Relaxed point defects in Zn3I2O9 (R3)

Each is one defect in a periodic cell, named by the atoms that it adds and removes. Nearby atoms may have rearranged, and its site needn't be the most stable one. Unless it was free, the lattice is the bulk crystal's, which may come from another functional.

One interstitial I atom (I17O72Zn24, charge -2, atomic moments summing to 0.8 μB), loosely relaxed in r2SCAN+rVV10:
113
Lattice="-10.4578 0 0 -5.2289 -9.0567 0 -5.2289 -3.0189 14.6059" pbc="T T T"
Zn -10.429 -5.957 0.544
Zn -2.654 -1.587 0.48
Zn -7.963 -1.51 0.512
Zn -5.355 -6.142 0.573
Zn -10.513 -9.038 0.781
O -11.607 -7.483 0.85
O -8.661 -8.947 0.852
O -13.931 -8.821 0.936
O -11.311 -4.242 0.942
O -11.196 -1.684 0.869
O -13.879 -6.268 1.021
O -6.075 -4.321 0.974
O -9.042 -3.075 0.956
O -3.86 -3.1 0.97
O -6.071 -1.727 1.122
O -8.608 -6.203 1.196
O -6.445 -7.652 1.293
Zn -15.689 -9.07 1.784
Zn -13.123 -4.524 1.777
Zn -7.947 -4.5 1.862
I -10.547 -2.95 2.182
I -13.146 -7.485 2.346
I -5.311 -3.102 2.272
I -7.94 -7.519 2.659
O -12.182 -2.922 3.004
O -9.831 -1.496 3.038
O -12.438 -5.908 3.123
O -4.448 -4.532 3.098
O -6.927 -3.258 3.145
O -14.843 -7.452 3.224
O -9.735 -4.231 3.179
O -6.988 -6.08 3.353
O -4.496 -1.913 3.354
O -7.076 -8.939 3.859
I -10.679 -8.736 3.936
O -12.408 -9.641 4.046
O -9.474 -6.922 4.119
Zn -5.174 -5.964 4.433
I -12.929 -4.368 5.033
I -15.593 -9.028 5.191
I -7.906 -4.446 5.161
Zn -2.816 -1.09 5.2
O -6.171 -4.576 5.642
O -14.041 -5.608 5.742
O -5.699 -7.412 5.794
Zn -10.248 -6.319 5.831
Zn -7.522 -1.206 5.827
O -13.552 -2.902 5.95
O -16.689 -10.124 6.145
O -11.46 -4.775 6.061
O -8.352 -2.93 6.07
O -14.2 -9.124 6.43
O -8.557 -5.569 6.456
O -8.834 -8.962 6.604
O -11.025 -10.431 6.654
O -11.217 -7.754 6.69
I -10.326 -9.064 7.695
I -5.131 -3.361 8.034
I -10.435 -2.978 8.045
I -13.282 -7.394 8.071
I -7.462 -7.407 8.063
O -12.529 -9.011 8.634
O -9.241 -7.19 8.602
O -4.164 -1.92 8.701
O -9.817 -4.483 8.815
O -12.045 -2.835 8.837
O -14.696 -10.773 8.895
O -6.682 -2.999 8.879
O -17.585 -8.885 9.032
O -14.796 -7.508 9.028
O -12.192 -6.311 9.017
O -6.794 -6.048 9.019
O -14.791 -4.642 9.009
Zn -13.029 -10.629 9.947
Zn -10.429 -6.001 9.943
Zn -18.238 -10.594 9.985
Zn -15.614 -6.072 10.172
O -16.465 -10.465 11.149
O -11.28 -10.488 11.134
O -8.908 -9.129 11.102
O -8.611 -3.205 11.109
O -14.046 -9.105 11.238
O -11.264 -7.741 11.199
O -8.661 -5.971 11.156
O -11.452 -4.58 11.172
O -6.201 -4.605 11.237
O -13.825 -3.166 11.217
O -16.428 -7.658 11.255
O -13.856 -5.98 11.271
Zn -10.424 -3.041 12.043
I -15.671 -9.107 12.131
I -10.467 -9.137 12.117
Zn -7.848 -7.624 12.086
I -13.031 -4.567 12.133
I -7.848 -4.573 12.089
Zn -5.224 -3.072 12.169
Zn -13.052 -7.612 12.251
O -17.234 -9.016 13.237
O -9.401 -4.505 13.243
O -15.003 -10.474 13.305
O -9.77 -10.486 13.281
O -9.61 -7.885 13.29
O -12.344 -5.917 13.336
O -7.215 -5.922 13.307
O -14.542 -4.491 13.324
O -12.192 -3.308 13.337
O -7.034 -3.299 13.261
O -11.941 -9.095 13.393
O -14.87 -7.865 13.387
Zn -10.423 -6.15 13.778
Zn -15.721 -6.07 13.759
Zn -18.307 -10.595 13.909
Zn -13.104 -10.672 14.075

One interstitial O atom (I16O73Zn24, charge +2), loosely relaxed in r2SCAN+rVV10:
113
Lattice="-10.4578 0 0 -5.2289 -9.0567 0 -5.2289 -3.0189 14.6059" pbc="T T T"
Zn -10.484 -6.124 0.532
Zn -5.244 -6.027 0.532
Zn -7.781 -1.436 0.512
Zn -2.719 -1.443 0.511
O -11.238 -4.309 0.967
O -8.992 -2.982 0.963
O -11.244 -1.694 0.985
O -13.868 -8.779 1.148
O -6.401 -7.619 1.124
O -3.812 -3.041 1.128
O -8.738 -8.813 1.216
O -11.574 -7.64 1.23
O -13.76 -6.201 1.179
O -8.574 -6.248 1.159
O -6.073 -4.261 1.159
O -5.94 -1.634 1.249
Zn -15.715 -9.085 1.829
Zn -13.064 -4.471 1.831
Zn -7.931 -4.484 1.793
I -10.498 -3.008 2.187
Zn -10.481 -9.057 2.357
I -13.071 -7.556 2.405
I -7.897 -7.573 2.387
I -5.271 -2.993 2.398
O -9.611 -4.341 3.086
O -12.086 -3.112 3.112
O -9.762 -1.594 3.128
O -7.137 -8.963 3.34
O -14.701 -7.511 3.303
O -7.016 -6.222 3.301
O -4.49 -4.416 3.29
O -12.313 -8.954 3.388
O -9.472 -7.551 3.402
O -12.234 -6.249 3.422
O -6.858 -2.975 3.375
O -4.451 -1.644 3.408
Zn -5.267 -6.074 4.551
Zn -7.58 -1.44 4.742
Zn -10.567 -6.553 4.916
Zn -3.058 -1.336 4.923
I -15.699 -9.186 5.07
I -8.042 -4.618 5.062
I -13.064 -4.475 5.123
O -6.424 -4.984 5.827
O -14.123 -9.495 5.93
O -14.187 -5.714 5.86
O -11.524 -4.963 5.949
O -8.42 -3.05 5.888
O -11.65 -1.262 5.858
O -16.14 -7.632 5.954
O -8.993 -5.875 5.989
O -3.226 -3.022 6.047
O -6.062 -1.501 6.047
O -9 -9.09 6.263
O -11.309 -7.812 6.276
I -10.6 -9.278 7.14
I -7.415 -7.434 7.774
I -13.217 -7.402 7.857
I -5.525 -3.45 7.882
I -10.517 -2.929 8.055
O -9.95 -10.759 8.289
O -12.303 -9.155 8.288
O -9.349 -7.119 8.57
O -6.658 -6.102 8.715
O -14.767 -10.678 8.838
O -17.547 -8.873 8.771
O -9.839 -8.421 8.781
O -12.13 -6.328 8.777
O -7.002 -3.063 8.812
O -9.865 -4.408 8.86
O -12.134 -2.714 8.852
O -14.612 -7.499 8.981
O -14.953 -4.37 9.021
Zn -13.132 -10.66 9.966
Zn -10.53 -5.861 10.026
Zn -18.109 -10.454 10.093
Zn -15.578 -6.029 10.111
O -11.229 -10.388 11.147
O -16.412 -10.409 11.249
O -13.984 -9.082 11.223
O -8.784 -9.055 11.197
O -16.425 -7.639 11.2
O -11.193 -7.608 11.183
O -8.654 -5.881 11.176
O -13.806 -5.846 11.201
O -6.219 -4.513 11.204
O -11.435 -4.447 11.243
O -8.638 -3.104 11.245
O -13.811 -3.016 11.231
I -15.597 -9.011 12.143
I -10.417 -9.02 12.112
I -7.827 -4.516 12.122
I -13.049 -4.439 12.145
Zn -13.009 -7.479 12.18
Zn -7.794 -7.519 12.187
Zn -5.222 -2.979 12.155
Zn -10.42 -2.972 12.306
O -9.595 -7.773 13.345
O -14.783 -7.727 13.301
O -7.148 -5.871 13.307
O -14.569 -4.379 13.314
O -9.761 -10.355 13.356
O -14.946 -10.338 13.411
O -17.118 -8.949 13.368
O -11.91 -8.934 13.351
O -12.354 -5.787 13.375
O -9.315 -4.442 13.388
O -12.239 -3.204 13.41
O -7.016 -3.247 13.353
Zn -18.291 -10.497 13.833
Zn -13.009 -10.531 13.82
Zn -15.666 -5.992 13.766
Zn -10.432 -6.031 13.832

One interstitial O atom (I16O73Zn24, charge +4), loosely relaxed in r2SCAN+rVV10:
113
Lattice="-10.4578 0 0 -5.2289 -9.0567 0 -5.2289 -3.0189 14.6059" pbc="T T T"
Zn -10.422 -6.006 0.496
Zn -5.172 -6.002 0.473
Zn -2.554 -1.473 0.467
Zn -7.754 -1.49 0.556
O -8.611 -8.791 1.127
O -6.309 -7.56 1.088
O -8.505 -6.166 1.118
O -11.179 -4.246 1.115
O -5.938 -4.241 1.124
O -13.752 -8.807 1.243
O -13.732 -6.221 1.174
O -8.871 -3.052 1.177
O -3.648 -3.007 1.223
O -11.094 -1.659 1.209
O -5.853 -1.634 1.232
O -11.507 -7.516 1.268
Zn -15.616 -8.987 1.892
Zn -13.005 -4.514 1.918
Zn -7.745 -4.502 1.947
Zn -10.412 -8.999 2.007
I -7.81 -7.495 2.27
I -10.367 -3.024 2.336
I -13.017 -7.493 2.431
I -5.178 -3.01 2.368
O -6.985 -8.89 3.201
O -14.645 -7.533 3.336
O -9.368 -7.529 3.296
O -6.961 -6.16 3.257
O -9.635 -4.448 3.296
O -4.408 -4.408 3.326
O -11.99 -3.088 3.278
O -6.769 -3.003 3.322
O -12.293 -6.024 3.379
O -9.591 -1.695 3.38
O -4.379 -1.642 3.419
O -12.197 -8.849 3.455
Zn -2.511 -1.508 3.951
Zn -10.49 -5.932 4.544
Zn -5.22 -6.121 4.577
Zn -7.966 -1.524 4.792
I -15.854 -9.123 5.182
I -7.792 -4.576 5.19
I -10.442 -8.973 5.334
I -13.143 -4.412 5.344
O -11.971 -1.237 5.662
O -11.185 -7.413 5.815
O -14.06 -5.881 5.822
O -5.951 -7.572 5.948
O -8.888 -5.856 5.896
O -11.593 -10.203 5.966
O -6.169 -4.861 5.986
O -11.505 -4.737 5.99
O -8.352 -3.092 6.064
O -14.427 -9.617 6.188
O -13.787 -3.149 6.647
O -9.207 -9.184 6.761
I -8.224 -7.836 7.875
I -4.862 -3.181 7.906
I -13.247 -7.675 8.121
I -10.499 -2.997 8.133
O -7.527 -4.74 8.473
O -14.853 -4.686 8.735
O -17.763 -9.056 8.786
O -12.327 -6.293 8.826
O -12.453 -9.097 8.922
O -9.615 -7.464 8.905
O -9.882 -4.549 8.872
O -7.044 -3.613 8.894
O -14.724 -10.825 8.967
O -14.848 -7.495 8.957
O -12.081 -2.887 8.989
O -4.333 -1.876 8.982
O -7.043 -5.816 9.056
Zn -10.707 -6.038 9.942
Zn -18.274 -10.584 10.1
Zn -13.19 -10.432 10.165
Zn -15.492 -6.04 10.155
O -8.843 -9.073 11.219
O -8.573 -5.88 11.206
O -8.562 -3.093 11.232
O -16.485 -10.405 11.254
O -11.3 -10.433 11.256
O -14.073 -8.999 11.306
O -16.489 -7.607 11.264
O -11.253 -7.608 11.262
O -13.851 -5.893 11.342
O -11.443 -4.541 11.295
O -6.135 -4.533 11.313
O -13.851 -3.114 11.291
I -10.452 -9.033 12.127
I -15.697 -9.013 12.18
Zn -7.848 -7.525 12.223
I -13.039 -4.482 12.226
I -7.79 -4.509 12.161
Zn -10.418 -2.991 12.213
Zn -13.053 -7.507 12.326
Zn -5.198 -2.976 12.289
O -15.001 -10.361 13.404
O -9.765 -10.358 13.394
O -17.187 -8.943 13.412
O -11.929 -8.936 13.392
O -14.874 -7.763 13.417
O -9.603 -7.779 13.369
O -7.147 -5.825 13.436
O -9.316 -4.427 13.36
O -12.21 -3.216 13.431
O -7.008 -3.244 13.416
O -12.355 -5.813 13.471
O -14.527 -4.403 13.47
Zn -13.054 -10.524 13.721
Zn -10.415 -6.023 13.723
Zn -18.295 -10.528 13.819
Zn -15.665 -5.993 13.764

One interstitial O atom (I16O73Zn24, charge -2), loosely relaxed in r2SCAN+rVV10:
113
Lattice="-10.4578 0 0 -5.2289 -9.0567 0 -5.2289 -3.0189 14.6059" pbc="T T T"
Zn -10.531 -6.054 0.545
Zn -5.276 -6.01 0.486
Zn -7.85 -1.533 0.506
Zn -2.68 -1.541 0.544
O -8.687 -8.835 1.016
O -6.422 -7.57 0.96
O -13.834 -6.285 0.967
O -9.03 -3.061 1.019
O -11.206 -1.696 1.049
O -13.933 -8.867 1.051
O -11.63 -7.668 1.056
O -8.605 -6.216 1.053
O -11.323 -4.281 1.095
O -6.102 -4.279 1.083
O -3.8 -3.122 1.096
O -5.967 -1.7 1.142
Zn -15.765 -9.03 1.862
Zn -7.937 -4.534 1.947
Zn -13.128 -4.57 2.01
Zn -10.48 -9.064 2.072
I -13.148 -7.578 2.243
I -7.89 -7.566 2.237
I -5.291 -3.057 2.339
I -10.508 -3.003 2.286
O -7.003 -8.94 3.083
O -12.425 -6.151 3.1
O -12.347 -8.942 3.23
O -14.769 -7.554 3.164
O -9.457 -7.627 3.171
O -7.074 -6.185 3.172
O -4.474 -4.479 3.217
O -9.664 -4.347 3.189
O -12.101 -2.981 3.235
O -9.664 -1.617 3.188
O -6.915 -3.082 3.262
O -4.486 -1.691 3.274
Zn -7.804 -1.517 4.598
Zn -5.113 -5.952 4.674
Zn -2.806 -1.877 4.789
I -15.813 -9.108 5.115
I -8.041 -4.714 5.226
I -12.618 -4.953 5.41
O -8.765 -9.303 5.493
I -10.486 -8.691 5.454
O -6.301 -4.745 5.733
O -6.187 -1.208 5.688
O -11.638 -6.603 5.757
O -13.71 -3.411 5.797
O -8.472 -3.057 5.812
O -14.17 -9.385 5.86
O -5.863 -7.532 5.865
O -14.075 -5.955 5.938
O -11.579 -1.286 5.989
O -8.72 -5.802 6.506
O -11.44 -4.348 6.709
O -10.407 -8.276 7.194
Zn -10.512 -6.058 7.395
I -5.11 -3.08 7.944
I -13.034 -7.764 8.102
I -7.713 -7.548 8.14
I -10.446 -2.841 8.137
O -6.741 -2.988 8.739
O -9.497 -10.76 8.759
O -12.015 -6.38 8.785
O -6.693 -6.2 8.755
O -14.84 -4.471 8.838
O -9.868 -4.454 8.824
O -14.598 -7.458 8.929
O -9.239 -7.095 9.023
O -12.034 -2.8 8.979
O -12.347 -9.085 9.1
O -17.544 -8.945 9.089
O -14.736 -10.727 9.158
Zn -12.932 -10.77 9.919
Zn -18.358 -10.544 9.945
Zn -15.562 -6 9.908
Zn -10.438 -5.944 10.173
O -11.254 -10.445 11.214
O -8.851 -9.049 11.214
O -11.233 -7.607 11.249
O -13.823 -5.888 11.209
O -6.207 -4.546 11.246
O -13.839 -3.103 11.228
O -8.601 -3.139 11.246
O -16.535 -10.403 11.311
O -14.07 -9.038 11.285
O -16.452 -7.584 11.288
O -8.633 -5.898 11.286
O -11.418 -4.506 11.268
I -10.457 -9.045 12.121
I -13.052 -4.495 12.148
I -15.672 -9.015 12.165
Zn -13.077 -7.531 12.212
Zn -7.827 -7.543 12.212
I -7.8 -4.516 12.18
Zn -10.421 -2.957 12.228
Zn -5.206 -3.006 12.181
O -9.776 -10.395 13.322
O -11.952 -8.957 13.342
O -14.564 -4.438 13.343
O -15.006 -10.376 13.393
O -17.177 -8.93 13.411
O -14.856 -7.773 13.413
O -9.64 -7.795 13.369
O -12.371 -5.839 13.377
O -7.153 -5.849 13.412
O -9.324 -4.432 13.395
O -12.254 -3.247 13.38
O -6.991 -3.241 13.362
Zn -18.301 -10.523 13.782
Zn -13.075 -10.547 13.795
Zn -15.673 -6.026 13.828
Zn -10.435 -6.027 13.835

One interstitial O atom (I16O73Zn24, charge -4), loosely relaxed in r2SCAN+rVV10:
113
Lattice="-10.4578 0 0 -5.2289 -9.0567 0 -5.2289 -3.0189 14.6059" pbc="T T T"
Zn -10.467 -6.064 0.617
Zn -5.162 -6.059 0.623
Zn -7.852 -1.454 0.628
Zn -2.616 -1.5 0.592
O -6.392 -7.58 1.013
O -11.202 -4.262 1.012
O -6.007 -4.315 1.034
O -8.911 -3.096 0.992
O -3.701 -3.112 1.048
O -11.135 -1.694 0.986
O -5.909 -1.742 1.01
O -13.859 -8.78 1.121
O -8.674 -8.805 1.087
O -8.541 -6.209 1.064
O -11.535 -7.595 1.152
O -13.742 -6.182 1.206
Zn -15.711 -9.018 1.94
Zn -10.497 -9.101 2.005
Zn -12.984 -4.474 2.017
Zn -7.81 -4.53 2.063
I -10.385 -2.988 2.233
I -7.859 -7.53 2.301
I -5.207 -3.058 2.268
I -13.097 -7.494 2.573
O -9.558 -1.529 2.988
O -7.038 -8.894 3.18
O -9.454 -7.505 3.229
O -7.082 -6.127 3.221
O -4.425 -4.451 3.182
O -9.576 -4.377 3.152
O -6.804 -3.082 3.177
O -11.933 -2.97 3.188
O -4.396 -1.708 3.17
O -14.978 -7.558 3.306
O -12.168 -5.803 3.391
O -11.936 -9.225 3.484
Zn -5.357 -6.28 4.643
Zn -10.515 -5.913 4.587
Zn -7.762 -1.397 4.593
I -10.246 -9.158 5.217
I -13.179 -4.349 5.234
I -15.783 -9.416 5.295
O -9.028 -2.624 5.373
I -7.838 -4.258 5.572
O -11.041 -7.604 5.726
O -14.004 -5.891 5.696
O -14.085 -9.042 5.822
O -6.037 -7.831 5.829
O -8.966 -5.722 5.77
O -6.126 -5.053 5.902
O -11.561 -4.686 5.977
O -6.151 -1.319 5.966
O -8.933 -9.188 6.517
O -3.42 -3.192 6.471
O -16.551 -10.416 6.604
O -7.851 -3.856 7.346
Zn -13.12 -1.596 7.435
I -13.056 -7.548 7.986
I -7.904 -7.435 8.072
I -10.257 -3.118 8.099
I -5.416 -3.166 8.166
O -7.365 -9.053 8.781
O -12.331 -8.994 8.802
O -14.681 -7.496 8.778
O -9.532 -7.341 8.826
O -11.966 -2.753 8.776
O -4.182 -1.908 8.784
O -14.662 -10.768 8.858
O -12.219 -6.211 8.869
O -15.073 -4.618 8.86
O -6.976 -6.315 9.131
O -9.818 -4.441 9.232
O -6.635 -2.859 9.443
Zn -13.07 -10.455 9.971
Zn -15.633 -6.162 9.97
Zn -10.556 -6.09 9.998
Zn -18.286 -10.603 10.165
O -16.473 -10.472 11.24
O -14.059 -9.083 11.243
O -16.459 -7.716 11.231
O -11.514 -4.537 11.246
O -13.885 -3.129 11.245
O -11.227 -10.39 11.294
O -8.826 -9.057 11.256
O -11.222 -7.641 11.266
O -13.909 -5.92 11.255
O -8.691 -5.928 11.306
O -6.206 -4.637 11.342
O -8.615 -3.12 11.312
I -15.667 -9.089 12.182
I -10.418 -9.027 12.215
Zn -13.06 -7.546 12.229
Zn -7.808 -7.544 12.229
I -13.097 -4.53 12.186
I -7.844 -4.547 12.185
Zn -10.452 -3.057 12.221
Zn -5.262 -3.007 12.185
O -14.971 -10.418 13.373
O -9.736 -10.353 13.436
O -17.17 -9.01 13.382
O -11.946 -8.938 13.386
O -14.852 -7.804 13.354
O -9.603 -7.762 13.394
O -12.404 -5.882 13.362
O -7.187 -5.898 13.411
O -14.592 -4.435 13.375
O -9.342 -4.442 13.415
O -12.263 -3.273 13.386
O -7.01 -3.279 13.402
Zn -15.706 -6.044 13.821
Zn -13.027 -10.553 13.861
Zn -10.474 -6.018 13.857
Zn -18.264 -10.587 14.124

One interstitial O atom (I16O73Zn24, charge +3, atomic moments summing to 0.9 μB), loosely relaxed in r2SCAN+rVV10:
113
Lattice="-10.4578 0 0 -5.2289 -9.0567 0 -5.2289 -3.0189 14.6059" pbc="T T T"
Zn -10.429 -6.01 0.493
Zn -5.176 -6.007 0.472
Zn -2.565 -1.48 0.464
Zn -7.757 -1.495 0.55
O -8.623 -8.798 1.131
O -6.315 -7.566 1.088
O -8.514 -6.169 1.12
O -11.189 -4.249 1.115
O -5.945 -4.246 1.116
O -13.764 -8.818 1.237
O -13.734 -6.226 1.168
O -8.874 -3.057 1.175
O -3.648 -3.017 1.219
O -11.099 -1.66 1.203
O -5.857 -1.638 1.227
O -11.513 -7.534 1.25
Zn -15.625 -8.991 1.89
Zn -10.422 -9.006 2.029
Zn -13.012 -4.525 1.95
Zn -7.75 -4.507 1.951
I -7.818 -7.502 2.268
I -10.373 -3.024 2.331
I -13.02 -7.504 2.421
I -5.176 -3.015 2.357
O -6.994 -8.899 3.203
O -14.65 -7.534 3.329
O -9.373 -7.531 3.298
O -6.966 -6.167 3.252
O -9.648 -4.451 3.287
O -4.403 -4.412 3.312
O -11.993 -3.082 3.277
O -6.766 -3.008 3.315
O -12.2 -8.852 3.445
O -12.292 -6.047 3.366
O -9.588 -1.7 3.379
O -4.384 -1.643 3.414
Zn -2.518 -1.517 3.98
Zn -5.189 -6.112 4.584
Zn -10.505 -5.931 4.574
Zn -7.934 -1.513 4.796
I -15.84 -9.116 5.172
I -7.791 -4.572 5.184
I -10.391 -8.971 5.395
I -13.137 -4.4 5.392
O -11.955 -1.227 5.666
O -11.17 -7.422 5.835
O -14.05 -5.88 5.852
O -8.877 -5.855 5.901
O -6.156 -4.871 5.934
O -11.567 -10.198 5.984
O -5.932 -7.576 5.95
O -11.478 -4.74 5.994
O -8.314 -3.08 6.067
O -14.405 -9.611 6.165
O -13.741 -3.14 6.637
O -9.179 -9.143 6.825
I -8.158 -7.73 7.904
I -4.93 -3.2 7.925
I -13.232 -7.693 8.11
I -10.539 -2.988 8.142
O -7.423 -4.691 8.449
O -14.781 -4.68 8.706
O -17.739 -8.983 8.816
O -12.316 -6.312 8.824
O -12.437 -9.112 8.924
O -9.576 -7.407 8.912
O -9.923 -4.511 8.891
O -14.759 -10.798 8.96
O -14.823 -7.52 8.961
O -6.918 -5.835 8.994
O -6.882 -3.549 8.956
O -12.123 -2.839 8.992
O -4.408 -1.889 9.007
Zn -10.703 -6.009 9.929
Zn -18.32 -10.556 10.064
Zn -13.199 -10.485 10.113
Zn -15.493 -6.027 10.099
O -8.858 -9.075 11.215
O -8.608 -5.888 11.229
O -16.512 -10.411 11.265
O -11.316 -10.441 11.265
O -14.075 -9.034 11.302
O -16.489 -7.613 11.26
O -11.257 -7.609 11.257
O -13.871 -5.895 11.334
O -6.146 -4.558 11.339
O -11.463 -4.542 11.3
O -13.869 -3.114 11.298
O -8.578 -3.095 11.256
I -10.467 -9.039 12.125
I -15.705 -9.022 12.173
Zn -7.854 -7.526 12.206
I -13.061 -4.484 12.225
I -7.808 -4.523 12.163
Zn -10.434 -2.998 12.209
Zn -13.063 -7.519 12.295
Zn -5.213 -2.986 12.281
O -15.013 -10.364 13.41
O -9.771 -10.361 13.393
O -17.196 -8.94 13.412
O -11.944 -8.942 13.391
O -14.877 -7.768 13.409
O -9.619 -7.786 13.367
O -7.163 -5.838 13.445
O -9.332 -4.428 13.376
O -7.016 -3.253 13.421
O -12.228 -3.224 13.437
O -12.374 -5.825 13.462
O -14.544 -4.414 13.473
Zn -13.066 -10.539 13.694
Zn -10.436 -6.026 13.689
Zn -18.298 -10.528 13.814
Zn -15.683 -6.003 13.753

One interstitial O atom (I16O73Zn24, charge -1, atomic moments summing to 0.9 μB), loosely relaxed in r2SCAN+rVV10:
113
Lattice="-10.4578 0 0 -5.2289 -9.0567 0 -5.2289 -3.0189 14.6059" pbc="T T T"
Zn -5.272 -6.031 0.505
Zn -7.854 -1.526 0.504
Zn -2.648 -1.547 0.543
Zn -10.51 -6.057 0.551
O -8.672 -8.848 1.028
O -6.409 -7.601 1.012
O -13.822 -6.274 0.977
O -8.998 -3.073 1.018
O -11.165 -1.688 1.026
O -13.917 -8.852 1.061
O -11.618 -7.656 1.067
O -8.591 -6.237 1.095
O -11.301 -4.278 1.084
O -6.083 -4.303 1.11
O -3.793 -3.11 1.091
O -5.97 -1.713 1.14
Zn -15.74 -9.045 1.894
Zn -13.115 -4.568 1.946
Zn -10.484 -9.069 2.036
Zn -7.918 -4.55 1.966
I -13.136 -7.566 2.247
I -7.885 -7.598 2.267
I -5.279 -3.056 2.334
I -10.479 -2.995 2.258
O -7.031 -8.997 3.134
O -12.414 -6.135 3.109
O -12.346 -8.924 3.245
O -9.453 -7.668 3.201
O -14.759 -7.539 3.169
O -7.059 -6.235 3.223
O -4.433 -4.446 3.23
O -9.653 -4.331 3.19
O -12.079 -2.933 3.195
O -9.638 -1.607 3.178
O -6.897 -3.097 3.264
O -4.482 -1.659 3.252
Zn -5.125 -5.963 4.612
Zn -2.791 -1.707 4.603
Zn -7.828 -1.611 4.551
I -15.746 -9.096 5.129
I -8.088 -4.799 5.251
I -12.649 -4.738 5.267
I -10.56 -8.737 5.435
O -11.263 -6.267 5.487
O -8.83 -9.257 5.593
O -6.169 -1.293 5.611
O -6.326 -4.776 5.677
O -13.685 -3.24 5.721
O -13.957 -5.906 5.772
O -8.522 -3.119 5.773
O -14.116 -9.437 5.876
O -5.753 -7.521 5.913
O -11.583 -1.256 5.949
O -8.678 -5.763 6.662
O -11.67 -4.501 6.817
O -10.696 -8.236 7.151
Zn -10.493 -6.098 7.464
I -5.156 -3.051 7.968
I -13.097 -7.746 8.141
I -7.683 -7.561 8.171
I -10.484 -2.864 8.152
O -9.533 -10.728 8.766
O -12.026 -6.399 8.809
O -6.729 -6.19 8.822
O -14.87 -4.458 8.823
O -9.926 -4.483 8.833
O -6.784 -2.969 8.758
O -14.648 -7.443 8.987
O -9.283 -7.145 8.963
O -12.084 -2.79 8.952
O -14.762 -10.739 9.119
O -12.405 -9.101 9.077
O -17.546 -8.952 9.139
Zn -12.97 -10.75 9.964
Zn -18.393 -10.556 9.972
Zn -15.58 -5.959 9.951
Zn -10.423 -5.983 10.229
O -11.258 -10.446 11.226
O -8.853 -9.055 11.227
O -13.822 -5.893 11.214
O -6.202 -4.55 11.249
O -8.61 -3.155 11.234
O -13.841 -3.109 11.233
O -16.53 -10.415 11.315
O -14.058 -9.072 11.294
O -16.437 -7.589 11.311
O -11.238 -7.626 11.258
O -8.623 -5.915 11.273
O -11.418 -4.509 11.26
I -10.454 -9.055 12.141
I -13.047 -4.503 12.15
I -15.666 -9.03 12.172
Zn -7.819 -7.556 12.224
Zn -13.073 -7.54 12.224
I -7.802 -4.524 12.174
Zn -10.422 -2.966 12.236
Zn -5.205 -3.01 12.192
O -9.773 -10.404 13.341
O -14.555 -4.446 13.349
O -15.004 -10.387 13.41
O -11.944 -8.969 13.37
O -17.168 -8.938 13.419
O -14.836 -7.792 13.419
O -9.633 -7.799 13.375
O -7.15 -5.853 13.409
O -12.361 -5.848 13.374
O -9.321 -4.442 13.386
O -12.248 -3.255 13.385
O -6.997 -3.25 13.36
Zn -13.075 -10.558 13.806
Zn -18.293 -10.529 13.77
Zn -15.663 -6.044 13.79
Zn -10.43 -6.033 13.824
